Relaxed point defects in VCuS3 (Pnma)

Each is one defect in a periodic cell, named by the atoms that it adds and removes. Nearby atoms may have rearranged, and its site needn't be the most stable one. Unless it was free, the lattice is the bulk crystal's, which may come from another functional.

One Cu vacancy (Cu15S48V16), relaxed in r2SCAN:
79
Lattice="-9.3543 -6.7113 0 9.3543 -6.7113 0 0 20.1338 11.4954" pbc="T T T"
S -0.736 -10.906 1.099
S 2.54 -7.558 1.108
S -0.721 -7.546 1.106
S -0.706 -4.195 1.104
S 2.533 -4.195 1.119
S -0.721 -0.843 1.106
S 2.54 -0.831 1.108
S -6.841 -4.195 1.164
V 1.003 -9.274 1.525
V 1.001 -5.9 1.522
V 1.001 -2.489 1.522
V 1.003 0.884 1.525
S -3.963 -5.864 2.084
S 5.379 -5.878 2.099
S -3.963 -2.525 2.084
S 5.379 -2.511 2.099
Cu -2.496 -4.195 2.438
Cu 6.829 -4.195 2.455
Cu -2.512 -0.834 2.452
Cu 6.842 -0.844 2.452
Cu 2.152 -4.195 3.312
Cu -7.196 -0.896 3.306
Cu 2.158 -0.782 3.306
S 0.777 0.959 3.617
S 0.777 4.075 3.617
S 0.725 -5.903 3.675
S 0.725 -2.486 3.675
V -3.712 -2.571 4.238
V 5.642 0.893 4.238
V -3.674 0.821 4.251
V -3.674 4.213 4.251
S -2.142 -0.85 4.647
S -2.138 2.517 4.647
S 7.248 2.517 4.632
S -2.142 5.884 4.647
S -5.4 -0.853 4.651
S 3.954 -0.825 4.651
S -5.4 2.517 4.654
S 3.981 2.517 4.651
S 2.136 0.844 6.844
S -7.225 4.198 6.847
S -3.956 4.197 6.849
S 2.136 4.19 6.844
S 2.129 7.547 6.847
S 5.398 7.548 6.849
S 5.406 4.196 6.86
S -3.948 7.549 6.86
V 3.697 2.517 7.243
V -5.673 5.877 7.247
V 3.681 5.868 7.247
V 3.675 9.228 7.243
S -0.709 2.517 7.843
S -0.711 5.866 7.838
S -0.722 9.228 7.826
S -0.711 12.59 7.838
Cu -2.167 4.19 8.202
Cu -2.161 7.542 8.205
Cu 7.187 7.554 8.202
Cu -2.161 10.914 8.205
Cu 2.516 7.55 9.036
Cu -6.838 7.555 9.039
Cu -6.838 10.901 9.039
Cu 2.516 10.906 9.036
S -5.379 9.228 9.402
S 3.967 9.228 9.399
S -5.388 12.582 9.402
S 3.966 12.585 9.402
V -0.988 5.873 9.994
V -0.984 9.228 9.984
V -0.988 12.583 9.994
V -0.991 15.939 9.998
S -2.538 7.55 10.397
S 0.726 7.555 10.377
S -2.538 10.906 10.397
S 0.726 10.901 10.377
S 6.814 10.905 10.397
S -2.541 14.262 10.397
S 0.729 14.259 10.392
S 0.729 17.62 10.392
